Relaxed structures: amorphous SiO2/HfO2 with an oxide layer of 75% Y and 25% Yb

Each slab has the added oxide between SiO2 below and HfO2 above. Learned potentials melted, quenched and relaxed it. DFT then relaxed only its middle, for up to 12 steps.

A slab (Hf24O108Si24Y6Yb2), relaxed in r2SCAN:
164
Lattice="10.5 0 0 0 10.5 0 0 0 29" pbc="T T F"
O 5.676 0.878 5.039
O 5.989 3.707 5.171
O 4.788 8.552 5.255
O 7.83 5.786 5.447
O 5.156 6.067 5.801
Si 5.959 2.256 5.921
Si 6.423 5.077 5.947
O -0.001 6.681 5.894
O 2.629 6.923 5.933
Si 5.198 10.013 5.858
Si 4.192 7.309 6.161
O 2.158 2.069 6.315
O 1.403 4.589 6.31
Si 8.938 6.659 6.301
O 8.448 8.192 6.294
O 8.978 0.225 6.529
O 7.445 2.252 6.544
O 3.774 10.405 6.527
Si 1.363 6.176 6.634
O 10.113 2.678 6.837
O 6.44 9.789 6.879
O 4.737 2.256 7.021
Si 1.163 3.161 6.997
Si 3.377 1.341 7.111
Si 8.837 1.728 7.142
Si 8.029 9.513 7.087
O 6.666 4.734 7.541
O 8.926 6.031 7.812
O 4.245 7.67 7.759
O 1.363 6.406 8.262
O 6.693 7.176 8.382
Si 7.486 5.762 8.495
O 2.813 1.052 8.608
O 1.645 3.34 8.553
O 8.643 1.626 8.749
O 8.263 9.516 8.697
Si 5.213 7.354 8.999
Si 2.414 2.317 9.564
Si 8.497 0.283 9.68
Si 0.918 6.252 9.813
O 5.358 8.789 9.872
O 3.782 3.128 9.98
O 7.596 5.167 9.969
O 4.712 6.236 10.019
O 0.391 4.758 10.325
O 10.162 7.213 10.326
O 7.123 0.319 10.495
O 4.686 0.829 10.554
O 2.208 6.648 10.667
Si 5.697 10.099 10.716
O 9.661 0.121 10.794
O 1.699 1.801 10.883
Si 4.744 2.384 11.037
O 6.271 3.007 10.957
Si 7.275 4.224 11.215
Si 3.668 6.36 11.326
O 8.778 3.868 11.822
Si 10.388 4.489 11.835
Si 9.842 7.31 11.933
O 3.718 5.029 12.184
O 4.077 7.615 12.227
O 6.569 5.067 12.443
O 8.259 7.115 12.403
O 5.803 9.903 12.371
Si 9.795 10.214 12.382
O 10.449 8.711 12.468
O 4.182 2.405 12.568
O 10.465 5.951 12.581
Yb 1.983 1.809 12.902
O 0.503 3.462 12.879
O 8.321 9.928 12.969
O 10.454 0.886 13.277
Si 6.934 0.058 13.414
Si 7.417 6.125 13.389
O 2.984 0.035 13.829
O 7.11 1.633 13.775
Y 4.639 4.114 13.823
Yb 4.789 8.526 13.857
Y 9.066 2.919 14.099
O 8.254 5.125 14.397
O 6.345 6.848 14.375
O 2.783 4.277 14.798
O 6.363 9.862 14.772
O 0.072 3.337 15.633
O 3.73 8.474 15.663
Hf 2.663 10.227 15.682
O 5.001 2.89 15.864
O 0.708 9.82 15.947
Hf 1.431 4.705 16.027
Y 6.343 1.137 16.094
O 1.065 6.647 16.085
O 2.139 1.722 16.227
O 8.271 2.28 16.283
Y 7.651 6.074 16.364
O 4.272 0.452 16.796
Y 10.483 1.379 16.779
O 8.986 7.66 16.946
Hf 0.498 8.166 17.172
Hf 3.686 2.418 17.253
O 2.558 4.252 17.704
O 6.424 4.761 17.715
O 9.157 4.91 17.692
Y 4.489 8.518 17.69
O 6.356 7.306 17.777
O 2.325 9.199 17.921
O 6.363 9.904 17.921
O 9.536 9.815 17.993
Hf 7.888 3.31 18.116
O 6.326 2.04 18.307
Hf 7.873 8.592 18.394
O 1.069 1.208 18.723
O 9.231 2.079 18.815
O 0.674 6.889 18.848
O 4.098 6.73 18.974
O 3.915 1.535 19.146
Hf 2.486 0.031 19.446
Hf 2.665 5.381 19.446
Hf 6.021 5.793 19.351
Hf 5.803 0.562 19.5
Hf 9.687 5.701 19.482
Hf 9.805 0.412 19.618
O 8.014 6.99 19.624
O 4.39 9.611 19.895
O 7.788 4.362 19.957
O 0.821 4.539 20.018
O 4.381 4.469 19.98
O 7.836 9.956 20.005
O 0.803 9.614 20.116
O 2.585 0.375 21.622
O 6.085 0.378 21.622
O 9.578 0.38 21.623
O 2.586 5.624 21.621
O 6.084 5.628 21.62
O 9.577 5.628 21.621
O 2.59 3.099 21.813
O 6.09 3.101 21.818
O 9.589 3.103 21.819
O 2.591 8.349 21.814
O 6.091 8.352 21.819
O 9.588 8.353 21.819
Hf 0.84 4.215 22.105
Hf 4.34 4.216 22.105
Hf 7.838 4.218 22.108
Hf 0.84 9.465 22.106
Hf 4.341 9.466 22.107
Hf 7.839 9.469 22.11
Hf 2.59 1.629 23.205
Hf 6.09 1.631 23.208
Hf 9.589 1.632 23.207
Hf 2.59 6.879 23.203
Hf 6.09 6.879 23.207
Hf 9.589 6.882 23.206
O 0.837 0.336 23.575
O 4.34 0.336 23.578
O 7.835 0.339 23.582
O 0.842 2.777 23.631
O 4.338 2.778 23.632
O 7.841 2.781 23.634
O 0.837 5.586 23.573
O 4.339 5.585 23.577
O 7.835 5.588 23.58
O 0.842 8.027 23.631
O 4.339 8.027 23.632
O 7.841 8.03 23.634

A slab (Hf24O108Si24Y6Yb2), relaxed in r2SCAN:
164
Lattice="10.5 0 0 0 10.5 0 0 0 29" pbc="T T F"
O 1.223 1.496 5.293
O 0.797 4.043 5.286
O 8.543 4.627 5.262
O 10.306 6.548 5.284
O 5.775 4.204 5.523
O 3.434 2.932 5.577
O 0.224 9.252 5.622
Si 10.056 5 5.766
Si 1.808 2.898 5.902
Si 1.114 0.074 6.074
Si 7.151 4.893 6.086
O 6.842 6.506 6.118
O 2.092 7.518 6.114
O 2.669 10.062 6.128
Si 0.482 7.724 6.166
O 4.549 8.046 6.424
Si 4.738 3.371 6.48
Si 3.081 8.616 6.762
Si 5.918 7.465 7.055
O 5.706 2.26 7.25
O 0.391 0.531 7.442
O 10.038 4.964 7.397
O 1.788 3.089 7.539
O 7.397 4.171 7.533
O 6.677 8.809 7.537
O 8.363 1.619 7.628
O 4.088 4.281 7.676
O 0.072 7.45 7.742
Si 7.131 2.637 8.017
Si 9.507 0.617 8.25
O 5.611 6.534 8.347
O 2.691 8.867 8.327
Si 2.647 4.184 8.412
O 1.87 5.605 8.401
Si 0.286 5.98 8.422
O 8.942 9.605 8.355
Si 7.537 9.067 8.883
O 4.478 0.25 9.201
O 6.591 2.251 9.514
Si 3.111 9.902 9.547
O 9.965 1.215 9.709
O 7.336 7.716 9.819
O 2.054 0.6 9.947
O 2.971 3.598 9.854
O 10.294 6.056 9.946
Si 6.036 6.69 9.886
O 6.945 10.231 9.86
Si 5.807 0.874 9.977
O 6.383 5.298 10.642
O 4.663 7.115 10.615
Si 0.598 0.673 10.746
O 3.167 9.1 10.952
O 2.022 6.747 11.294
Si 0.615 5.921 11.352
O 0.154 9.81 11.391
O 5.286 1.178 11.48
Y 3.357 2.401 11.467
O 0.951 4.328 11.491
Si 3.392 7.584 11.492
O 1.06 1.838 11.9
Si 5.979 4.851 12.153
O 9.257 2.883 12.34
O 4.402 4.38 12.431
Si 0.312 3.233 12.492
O 6.864 3.563 12.491
O 10.169 6.335 12.578
O 6.055 8.813 12.679
O 3.857 7.486 13.046
O 6.217 6.129 13.147
Y 9.788 8.944 13.145
Yb 6.523 0.293 13.232
Si 8.125 3.242 13.474
Si 5.459 7.587 13.493
O 3.218 2.549 13.71
O 0.594 3.72 14.003
Si 3.998 3.953 14.065
O 8.502 4.619 14.249
O 10.475 0.17 14.309
O 7.807 1.904 14.342
O 8.08 9.697 14.268
O 0.23 7.686 14.548
Hf 10.319 5.713 14.659
O 5.346 0.565 14.821
O 5.445 3.827 14.769
O 3.066 4.939 14.919
Y 1.588 1.444 15.014
O 5.609 7.613 15.102
O 2.522 9.976 15.406
Y 6.885 5.542 15.645
Hf 8.955 0.343 15.683
Y 4.517 9.464 16.015
O 1.098 6.076 16.25
O 9.1 6.123 16.231
Yb 1.365 8.373 16.156
O 10.048 1.915 16.299
Y 5.791 2.182 16.302
O 1.889 2.844 16.683
O 7.345 3.695 16.746
Hf 2.443 4.691 16.871
O 10.114 9.562 16.899
O 7.431 0.618 17.162
O 4.379 4.011 17.209
O 3.335 7.943 17.189
O 4.363 0.694 17.376
O 6.984 6.03 17.759
Hf 0.241 2.494 18.019
Hf 10.05 6.257 18.031
O 0.59 4.507 18.199
O 0.983 7.68 18.418
O 0.933 0.748 18.559
Hf 7.465 4.109 18.634
O 8.892 7.877 18.825
O 6.034 2.636 18.919
O 8.799 2.555 18.884
O 3.049 5.554 18.882
Hf 0.044 9.482 18.851
Hf 7.394 0.986 19.135
Hf 4.326 3.951 19.135
Hf 3.367 7.612 19.078
Hf 3.697 0.696 19.174
O 5.311 7.894 19.196
O 2.992 2.535 19.267
Hf 7.127 7.091 19.369
O 8.845 5.352 19.539
O 2.506 9.558 19.596
O 5.622 0.116 19.749
O 8.97 10.364 19.741
O 5.893 5.117 19.798
O 0.392 1.247 21.363
O 3.898 1.244 21.358
O 7.404 1.244 21.358
O 0.402 6.499 21.372
O 3.908 6.498 21.363
O 7.402 6.497 21.367
O 3.902 3.97 21.548
O 0.399 3.973 21.561
O 7.402 3.969 21.557
O 0.397 9.219 21.564
O 3.898 9.218 21.557
O 7.402 9.216 21.559
Hf 2.153 5.089 21.847
Hf 5.652 5.088 21.845
Hf 2.148 10.336 21.846
Hf 5.651 10.332 21.84
Hf 9.148 10.336 21.847
Hf 9.15 5.089 21.853
Hf 0.398 2.501 22.947
Hf 3.9 2.501 22.939
Hf 7.399 2.496 22.944
Hf 3.901 7.75 22.95
Hf 7.4 7.749 22.953
Hf 0.399 7.752 22.957
O 2.148 1.209 23.314
O 5.651 1.205 23.309
O 9.146 1.206 23.32
O 2.158 6.457 23.322
O 5.651 6.454 23.323
O 9.149 6.456 23.329
O 2.153 3.649 23.369
O 5.647 3.646 23.37
O 9.148 3.648 23.377
O 2.149 8.9 23.377
O 5.649 8.898 23.373
O 9.148 8.9 23.381

A slab (Hf24O108Si24Y6Yb2), relaxed in r2SCAN:
164
Lattice="10.5 0 0 0 10.5 0 0 0 29" pbc="T T F"
O 5.078 5.465 5.205
O 4.267 8.167 5.151
O 4.216 2.88 5.28
O 3.462 0.288 5.394
O 9.48 2.924 5.591
O 6.843 3.628 5.644
O 1.594 2.156 5.674
Si 5.203 6.975 5.83
O 1.657 8.867 5.79
Si 5.261 3.991 5.905
O 6.788 7.422 5.933
Si 3.259 9.254 5.902
O 10.28 0.239 6.027
Si 3.172 1.799 5.951
O 8.656 5.58 6.114
Si 0.085 1.847 6.223
Si 8.335 3.964 6.218
O 9.494 8.159 6.163
Si 0.212 9.227 6.514
Si 8.275 7.118 6.595
O 4.516 6.729 7.27
O 4.916 3.97 7.517
O 3.715 9.208 7.472
O 3.427 1.845 7.562
O 0.013 2.103 7.824
O 8.313 3.641 7.799
O 0.502 9.185 8.132
O 8.092 7.309 8.215
Si 3.869 7.798 8.27
Si 4.4 2.756 8.49
Si 9.313 2.744 8.692
O 2.362 7.375 8.698
O 5.733 1.923 8.885
O 8.399 1.579 9.338
O 10.437 6.887 9.337
Si 1.025 8.12 9.299
O 4.832 8.022 9.539
Si 8.872 7.171 9.61
O 9.937 3.776 9.751
Si 6.869 1.385 9.887
O 3.734 3.135 9.906
O 6.665 10.295 10.031
O 8.762 8.634 10.305
O 8.27 6.056 10.615
O 1.054 8.708 10.823
O 5.459 5.888 10.966
Si 5.245 7.459 10.992
O 1.978 1.205 11.057
Si 2.677 2.616 11.068
Si 7.56 9.422 11.062
Si 0.039 3.703 11.243
O 1.64 3.845 11.168
O 6.725 2.16 11.298
O 6.55 8.266 11.614
Y 5.678 4.019 11.793
Y 0.2 0.202 11.895
O 9.955 2.381 11.919
O 4.054 7.805 12.037
O 8.347 10.434 12.038
O 10.222 5.1 12.066
Si 8.638 5.598 12.144
O 3.643 2.875 12.369
O 7.725 4.362 12.606
Y 0.825 7.319 12.959
Yb 8.036 1.87 13.128
O 8.83 6.873 13.123
Si 4.245 8.332 13.568
O 4.913 9.805 13.605
O 0.175 9.221 13.664
O 9.772 1.02 14.05
Si 3.805 3.036 13.999
O 5.173 3.923 13.954
O 2.713 8.321 14.053
O 6.466 1.276 14.381
O 5.252 7.281 14.368
O 3.858 1.566 14.613
Si 5.12 0.487 14.735
Y 7.525 7.522 14.746
O 2.833 4.026 14.829
Si 9.749 10.078 14.765
O 0.887 6.576 14.964
O 8.303 9.419 14.961
O 6.965 5.336 15.466
Yb 4.801 5.437 15.459
Y 1.817 8.323 16.045
O 9.418 3.902 16.08
Y 1.18 4.784 16.069
O 0.008 10.038 16.204
O 4.799 10.282 16.152
Si 8.282 5.047 16.344
O 8.919 6.558 16.407
O 3.303 6.617 16.471
O 5.135 5.047 17.767
O 0.274 1.645 17.948
O 2.52 4.415 17.863
O 7.901 4.707 17.915
O 0.478 8.235 17.884
O 8.292 1.477 18.001
O 5.511 1.699 17.998
O 5.556 8.468 17.95
O 3.004 8.746 17.97
O 3.03 1.505 18.054
O 0.039 5.085 18.077
O 8.394 8.633 18.113
Hf 4.42 10.389 18.115
Hf 9.604 10.364 18.102
Hf 4.264 6.971 18.248
Hf 9.51 3.171 18.334
Hf 4.189 3.224 18.423
Hf 9.577 6.921 18.397
Hf 1.637 1.489 19.504
Hf 6.906 1.529 19.506
Hf 1.68 8.543 19.549
Hf 6.916 8.576 19.5
Hf 1.514 4.969 19.564
Hf 6.736 5.029 19.572
O 0.482 10.222 19.559
O 5.774 10.297 19.646
O 5.745 6.747 19.723
O 0.446 3.256 19.811
O 5.677 3.36 19.823
O 3.011 6.737 19.827
O 8.242 6.699 19.921
O 0.5 6.788 19.895
O 2.996 3.258 20.039
O 8.248 3.257 19.961
O 2.998 10.273 19.994
O 8.267 10.327 19.972
O 1.857 1.517 21.627
O 7.106 1.514 21.628
O 1.857 5.015 21.629
O 7.104 5.016 21.629
O 1.857 8.516 21.627
O 7.107 8.512 21.627
O 4.384 1.517 21.828
O 9.637 1.513 21.827
O 4.384 5.019 21.827
O 9.634 5.011 21.828
O 4.385 8.517 21.826
O 9.635 8.514 21.825
Hf 3.274 3.267 22.112
Hf 8.524 3.262 22.113
Hf 3.273 6.768 22.112
Hf 8.524 6.763 22.112
Hf 3.274 10.266 22.112
Hf 8.525 10.265 22.112
Hf 0.613 1.512 23.215
Hf 5.859 1.515 23.215
Hf 0.61 5.011 23.215
Hf 5.859 5.016 23.216
Hf 0.609 8.512 23.213
Hf 5.862 8.515 23.214
O 1.908 3.264 23.585
O 4.714 3.268 23.64
O 7.154 3.264 23.584
O 9.967 3.261 23.64
O 1.908 6.766 23.586
O 4.717 6.769 23.639
O 7.158 6.767 23.587
O 9.967 6.763 23.637
O 1.908 10.264 23.585
O 4.716 10.265 23.639
O 7.157 10.267 23.584
O 9.967 10.262 23.639

A slab (Hf24O108Si24Y6Yb2), relaxed in r2SCAN:
164
Lattice="10.5 0 0 0 10.5 0 0 0 29" pbc="T T F"
O 6.141 0.869 5.203
O 4.824 8.987 5.324
O 6.362 3.542 5.429
O 5.346 5.989 5.381
O 8.602 1.873 5.489
O 3.577 0.885 5.823
Si 7.016 2.098 5.83
Si 4.957 0.007 5.931
O 0.947 1.643 5.963
O 10.083 3.88 5.952
O 9.335 6.486 6.013
Si 5.143 7.518 5.991
O 1.465 5.712 6.057
Si 9.977 2.309 6.298
Si 5.979 4.816 6.359
Si 10.425 5.354 6.509
O 6.708 7.78 6.471
Si 2.174 0.802 6.644
O 1.809 9.721 6.615
Si 7.979 6.825 6.889
O 3.753 7.246 6.854
O 7.331 5.355 7.078
Si 2.366 6.455 7.208
O 6.782 2.084 7.442
O 5.356 10.391 7.528
O 5.014 4.557 7.639
O 9.706 1.882 7.845
O 1.222 7.476 7.753
Si 1.21 9.049 7.963
O 10.347 5.186 8.124
O 2.41 1.189 8.24
O 8.545 7.534 8.209
O 10.334 9.829 8.238
Si 6.513 0.741 8.299
O 2.702 5.34 8.335
O 7.905 10.429 8.318
Si 9.359 0.531 8.679
Si 4.13 4.897 8.956
O 2.087 9.284 9.283
Si 2.474 0.341 9.646
Si 10.306 4.885 9.684
O 4.865 6.163 9.735
O 6.221 1.151 9.824
O 4.461 3.67 9.917
O 9.059 3.816 9.929
Si 8.746 7.405 9.862
O 3.943 0.15 10.17
O 9.225 1.099 10.224
Y 6.468 4.587 10.275
O 9.902 6.301 10.309
O 1.056 4.202 10.497
O 7.381 6.803 10.487
O 9.282 8.728 10.602
O 1.437 0.794 10.76
Si 5.285 0.455 10.972
Si 8.942 2.554 10.984
O 7.519 2.847 11.631
O 5.85 9.604 11.586
Yb 10.426 10.109 11.616
Y 5.661 7.408 11.732
O 4.849 1.629 12.047
O 10.219 2.509 12.022
Si 1.024 3.526 11.983
O 5.87 5.252 12.195
O 2.348 2.788 12.544
O 8.588 10.395 12.792
O 0.624 4.696 13.036
Si 3.682 2.009 13.092
Yb 6.468 3.702 13.402
O 0.296 9.148 13.546
O 3.042 0.582 13.732
O 7.061 7.6 13.752
O 8.511 4.401 13.895
O 4.18 8.402 13.893
Hf 8.797 8.517 13.895
Si 8.088 0.738 14.076
Si 9.929 5.116 14.055
O 6.863 1.718 14.193
O 4.441 2.821 14.244
O 9.988 6.744 14.185
Si 3.577 9.722 14.57
O 9.394 1.467 14.77
O 7.639 9.929 15.003
Y 1.065 0.988 15.176
O 2.181 9.442 15.411
O 10.345 4.536 15.536
Hf 0.842 7.918 15.485
Y 5.836 8.122 15.535
O 6.549 3.912 15.59
O 4.725 10.194 15.623
O 9.506 8.649 15.815
Y 5.417 1.745 16.041
O 2.027 2.609 16.146
Y 8.59 3.2 16.112
O 1.905 6.285 16.112
O 5.239 6.175 16.346
Hf 1.36 4.329 16.814
Si 5.772 4.733 16.769
O 7.532 1.398 16.924
Hf 8.583 10.207 16.928
O 10.495 0.58 16.998
O 4.778 3.5 17.255
O 7.164 8.802 17.418
O 0.823 8.096 17.558
O 10.346 3.157 17.779
O 6.965 4.826 17.892
Hf 2.412 6.823 18.123
O 3.651 8.402 18.076
O 2.959 4.835 18.27
O 0.638 5.53 18.417
O 3.84 1.151 18.453
Hf 0.192 1.252 18.898
O 9.234 10.11 18.912
Hf 3.712 3.075 18.999
Hf 3.626 9.873 19.35
Hf 0.139 8.617 19.396
Hf 6.999 8.552 19.389
O 1.461 10.241 19.458
Hf 10.303 4.171 19.587
O 1.709 2.564 19.749
O 5.552 9.822 19.701
Hf 6.753 4.966 19.847
O 5.913 6.919 19.783
O 9.3 2.289 19.92
O 5.454 3.335 19.877
O 8.668 5.059 19.924
O 1.818 7.515 19.937
O 8.878 7.745 19.924
O 0.168 3.623 21.538
O 3.662 3.626 21.536
O 7.17 3.623 21.535
O 0.167 8.873 21.533
O 3.662 8.875 21.533
O 7.17 8.873 21.53
O 0.171 1.096 21.727
O 3.67 1.1 21.727
O 7.171 1.098 21.729
O 0.173 6.345 21.729
O 3.67 6.349 21.728
O 7.172 6.347 21.722
Hf 1.92 2.217 22.02
Hf 5.421 2.215 22.019
Hf 8.922 2.215 22.02
Hf 1.92 7.466 22.019
Hf 5.422 7.465 22.014
Hf 8.923 7.464 22.016
Hf 0.171 4.88 23.122
Hf 3.67 4.882 23.119
Hf 7.172 4.881 23.115
Hf 0.17 10.128 23.118
Hf 3.669 10.132 23.117
Hf 7.171 10.127 23.116
O 1.921 0.781 23.547
O 5.42 0.779 23.546
O 8.921 0.778 23.547
O 1.919 3.59 23.492
O 5.42 3.59 23.487
O 8.921 3.587 23.491
O 1.923 6.032 23.549
O 5.423 6.031 23.543
O 8.92 6.03 23.545
O 1.918 8.839 23.488
O 5.42 8.839 23.482
O 8.92 8.836 23.485

A slab (Hf24O108Si24Y6Yb2), relaxed in r2SCAN:
164
Lattice="10.5 0 0 0 10.5 0 0 0 29" pbc="T T F"
O 1.266 4.502 5.157
O 9.204 5.132 5.333
O 0.423 7.21 5.265
O 2.024 1.841 5.482
O 6.231 4.824 5.521
O 1.295 9.807 5.55
O 7.524 7.031 5.59
Si 0.225 5.643 5.721
O 9.134 9.117 5.705
O 6.347 9.361 5.671
O 3.734 3.728 5.865
Si 7.704 5.474 5.928
Si 2.143 3.384 5.986
Si 0.193 8.676 5.99
O 3.873 10.435 6.074
Si 2.305 0.413 6.215
Si 7.675 8.526 6.152
Si 4.957 4.532 6.55
Si 5.14 9.681 6.747
O 4.251 5.845 7.188
O 0.579 5.734 7.315
O 1.551 3.405 7.527
O 7.866 5.01 7.476
O 4.654 8.32 7.486
O 0.396 8.59 7.582
O 2.048 0.667 7.799
O 5.615 3.677 7.767
O 7.579 8.41 7.777
O 5.914 10.472 7.948
O 7.849 2.363 8.216
Si 7.139 3.821 8.296
Si 4.088 7.032 8.276
Si 1.022 4.642 8.439
O 2.556 7.418 8.626
Si 7.001 9.549 8.771
Si 1.189 8.236 8.93
O 8.167 0.027 9.303
Si 2.247 0.511 9.378
O 10.296 4.728 9.509
O 2.266 4.517 9.567
O 3.824 0.421 9.748
Si 7.787 1.56 9.701
O 4.822 6.723 9.653
O 6.99 4.415 9.819
O 1.49 9.62 9.754
O 0.308 7.343 9.935
O 6.449 8.737 10.042
O 1.675 1.867 10.067
O 6.235 1.502 10.293
Si 2.438 3.227 10.592
Si 10.198 5.988 10.556
O 8.634 6.271 10.741
Si 4.703 1.339 10.781
O 8.742 2.175 10.804
O 4.001 2.816 10.813
Si 5.536 7.64 10.769
Si 7.366 5.327 11.091
O 6.322 6.505 11.64
O 4.595 8.452 11.769
O 1.777 3.56 12.014
O 0.393 5.746 11.996
O 4.541 0.58 12.224
O 7.565 4.511 12.439
Yb 8.631 2.698 12.796
Si 5.045 9.634 12.802
O 6.688 9.818 12.839
Si 0.973 4.566 12.996
Y 10.29 9.196 13.255
O 1.777 9.241 13.379
O 8.968 0.507 13.473
O 10.219 3.812 13.686
O 6.852 1.883 13.79
Si 7.406 0.341 13.91
O 1.958 5.125 14.133
Y 6.884 6.146 14.175
O 8.78 7.614 14.23
O 4.687 9.082 14.267
O 4.996 5.01 14.591
O 7.678 4.403 15.198
Y 5.872 3.184 15.377
Y 2.432 8.839 15.372
O 0.125 8.945 15.426
O 7.087 10.37 15.415
Hf 3.271 5.025 15.583
Si 9.571 7.723 15.658
O 10.452 6.345 15.87
Y 9.7 4.218 15.975
O 6.63 7.364 15.961
O 3.738 3.151 16.099
O 3.578 6.97 16.079
Hf 5.618 9.224 16.137
O 0.569 2.619 16.387
O 3.857 10.184 16.352
O 8.911 7.956 17.162
Yb 3.848 1.458 17.625
O 5.873 2.764 17.607
O 2.218 5.348 17.715
O 5.869 0.144 17.803
O 8.819 2.872 17.787
O 2.082 8.195 17.796
O 8.973 0.325 17.918
O 8.863 5.478 17.86
O 5.444 5.555 17.866
Hf 7.191 6.831 17.933
O 5.372 8.133 17.909
O 1.867 0.56 17.956
Hf 0.128 1.595 17.956
Y 0.332 6.804 18.077
Hf 3.719 6.933 18.201
Hf 7.328 1.568 18.352
O 3.687 3.115 19.159
O 0.413 3.108 19.26
Hf 5.5 4.171 19.322
O 7.388 8.297 19.33
Hf 2.078 4.248 19.448
Hf 8.944 4.22 19.412
Hf 9.04 9.504 19.445
Hf 1.985 9.584 19.361
O 0.184 8.423 19.492
Hf 5.444 9.481 19.47
O 3.699 8.335 19.704
O 3.861 0.337 19.75
O 7.224 3.031 19.761
O 7.22 5.568 19.791
O 7.245 0.31 19.945
O 0.2 0.391 19.906
O 0.266 5.53 19.864
O 3.741 5.602 19.866
O 2.007 4.443 21.508
O 5.511 4.435 21.511
O 9.007 4.438 21.508
O 2.002 9.689 21.507
O 5.509 9.686 21.513
O 8.999 9.689 21.511
O 2.008 1.713 21.709
O 5.508 1.71 21.716
O 9.006 1.714 21.711
O 2.006 6.966 21.693
O 5.505 6.96 21.701
O 9.003 6.963 21.697
Hf 0.255 0.599 21.997
Hf 3.756 0.599 22.003
Hf 7.257 0.596 22.004
Hf 0.254 5.848 21.985
Hf 3.753 5.846 21.991
Hf 7.255 5.844 21.991
Hf 2.008 3.185 23.093
Hf 5.509 3.181 23.098
Hf 9.009 3.184 23.095
Hf 2.004 8.429 23.087
Hf 5.506 8.427 23.091
Hf 9.004 8.428 23.09
O 0.259 2.033 23.524
O 3.757 2.033 23.53
O 7.259 2.031 23.532
O 0.257 4.474 23.459
O 3.755 4.472 23.463
O 7.26 4.472 23.466
O 0.256 7.278 23.513
O 3.752 7.277 23.517
O 7.254 7.275 23.518
O 0.251 9.718 23.462
O 3.75 9.717 23.465
O 7.253 9.716 23.471

A slab (Hf24O108Si24Y6Yb2), relaxed in r2SCAN:
164
Lattice="10.5 0 0 0 10.5 0 0 0 29" pbc="T T F"
O 4.432 2.27 5.03
O 1.666 3.479 5.147
O 6.175 0.134 5.315
O 7.003 2.709 5.447
O 9.395 3.806 5.374
O 8.606 9.774 5.699
Si 5.783 1.675 5.757
Si 3.135 2.977 5.763
O 7.207 5.324 5.99
O 6.801 7.912 5.972
O 0.163 8.031 6.021
Si 0.353 3.848 6.098
Si 7.929 3.869 6.1
Si 7.053 9.508 6.141
O 0.58 0.2 6.255
O 3.737 4.37 6.328
Si 10.016 9.482 6.438
O 2.503 6.864 6.474
O 0.433 5.36 6.715
O 2.725 1.775 6.768
Si 6.63 6.561 6.877
Si 0.928 6.899 6.928
Si 3.577 5.791 7.074
O 0.365 2.667 7.245
O 5.041 6.431 7.165
Si 1.262 1.297 7.258
O 5.627 1.62 7.391
O 8.175 3.65 7.687
O 6.676 9.743 7.714
O 9.646 9.429 8.006
O 7.392 6.573 8.321
Si 6.426 0.661 8.449
O 2.892 5.455 8.505
O 0.65 7.372 8.483
O 1.536 0.612 8.687
O 7.923 1.244 8.712
Si 8.079 2.859 9.083
Si 10.139 8.426 9.189
O 4.028 3.187 9.649
O 5.495 0.845 9.77
Si 3.064 4.505 9.837
Si 7.436 7.199 9.812
O 6.695 3.163 9.912
O 9.373 3.38 9.906
O 9.032 7.517 9.951
Si 1.191 0.283 10.253
Si 5.3 2.384 10.309
O 1.565 4.008 10.282
O 0.254 9.441 10.279
O 6.613 5.986 10.525
O 6.743 8.516 10.525
O 0.425 1.593 10.808
Si 0.221 3.202 10.831
O 3.889 5.459 10.893
O 2.342 10.444 11.341
Si 5.327 5.869 11.526
O 5.11 2.312 11.913
Si 6.594 8.215 12.169
O 10.336 3.689 12.32
O 5.241 7.29 12.32
O 5.881 4.727 12.506
O 7.961 7.384 12.557
Si 1.993 10.223 12.964
Si 5.171 3.399 13.118
O 0.726 9.155 13.132
Y 8.963 5.412 13.197
O 6.591 9.45 13.192
O 3.676 3.796 13.544
Y 9.05 9.248 13.476
O 1.536 1.149 13.581
O 3.14 9.393 13.761
Hf 0.076 2.421 14.226
O 9.445 0.681 14.333
O 6.152 2.975 14.307
O 8.755 3.444 14.417
O 10.105 6.591 14.468
O 1.359 3.838 14.759
Si 2.835 4.423 14.797
Y 1.551 7.848 14.8
O 7.393 5.431 14.852
O 2.768 6.046 14.897
Y 5.06 9.303 14.998
Si 7.319 3.807 15.126
O 9.284 8.84 15.512
Hf 10.13 0.06 16.215
O 4.167 0.315 16.195
O 0.064 2.046 16.238
O 3.673 4.133 16.164
Y 8.535 6.826 16.199
O 3.558 8.114 16.267
O 6.678 8.334 16.44
O 1.198 9.341 16.499
O 7.031 3.487 16.647
Yb 3.426 6.128 17.149
Hf 3.084 9.723 17.401
Y 3.598 2.614 17.734
O 9.135 5.082 17.712
O 2.072 1.05 18.003
O 9.518 10.134 18.016
Yb 10.406 3.348 18.119
O 5.319 6.637 18.131
O 1.472 6.833 18.066
O 5.507 1.56 18.232
O 8.696 7.569 18.345
O 8.663 2.118 18.443
Hf 6.54 8.27 18.414
Hf 6.859 3.024 18.547
O 2.056 4.187 18.453
O 4.777 9.394 18.68
O 4.92 4.007 18.834
Hf 0.178 8.464 18.755
O 2.061 9.219 19.148
Hf 8.807 5.827 19.611
O 7.168 9.847 19.561
Hf 5.405 0.448 19.837
Hf 8.825 0.579 19.768
O 7.23 4.569 19.787
Hf 1.586 5.643 19.758
Hf 1.622 0.527 19.908
O 10.359 4.571 19.929
Hf 5.374 5.619 19.86
O 0.078 1.807 20.199
O 3.478 6.371 20.183
O 6.908 7.059 20.218
O 10.392 9.766 20.247
O 3.525 1.388 20.258
O 6.985 1.759 20.345
O 0.025 7.074 20.253
O 1.754 0.534 21.938
O 5.255 0.538 21.938
O 8.762 0.534 21.939
O 1.753 5.784 21.939
O 5.252 5.787 21.937
O 8.761 5.786 21.939
O 1.753 3.062 22.134
O 5.25 3.065 22.131
O 8.751 3.063 22.136
O 1.75 8.312 22.138
O 5.25 8.314 22.135
O 8.747 8.312 22.137
Hf 0.002 1.949 22.422
Hf 3.501 1.951 22.422
Hf 7 1.953 22.423
Hf -0.001 7.199 22.425
Hf 3.499 7.202 22.424
Hf 6.998 7.201 22.425
Hf 1.753 4.536 23.523
Hf 5.251 4.537 23.522
Hf 8.754 4.536 23.523
Hf 1.751 9.787 23.524
Hf 5.251 9.787 23.523
Hf 8.751 9.786 23.524
O 0.003 0.58 23.896
O 3.5 0.582 23.895
O 7.003 0.581 23.893
O 0.002 3.39 23.946
O 3.503 3.39 23.948
O 6.999 3.391 23.947
O 0.003 5.831 23.898
O 3.501 5.832 23.896
O 7.002 5.83 23.894
O 3.501 8.642 23.949
O 10.498 8.639 23.948
O 6.997 8.64 23.951
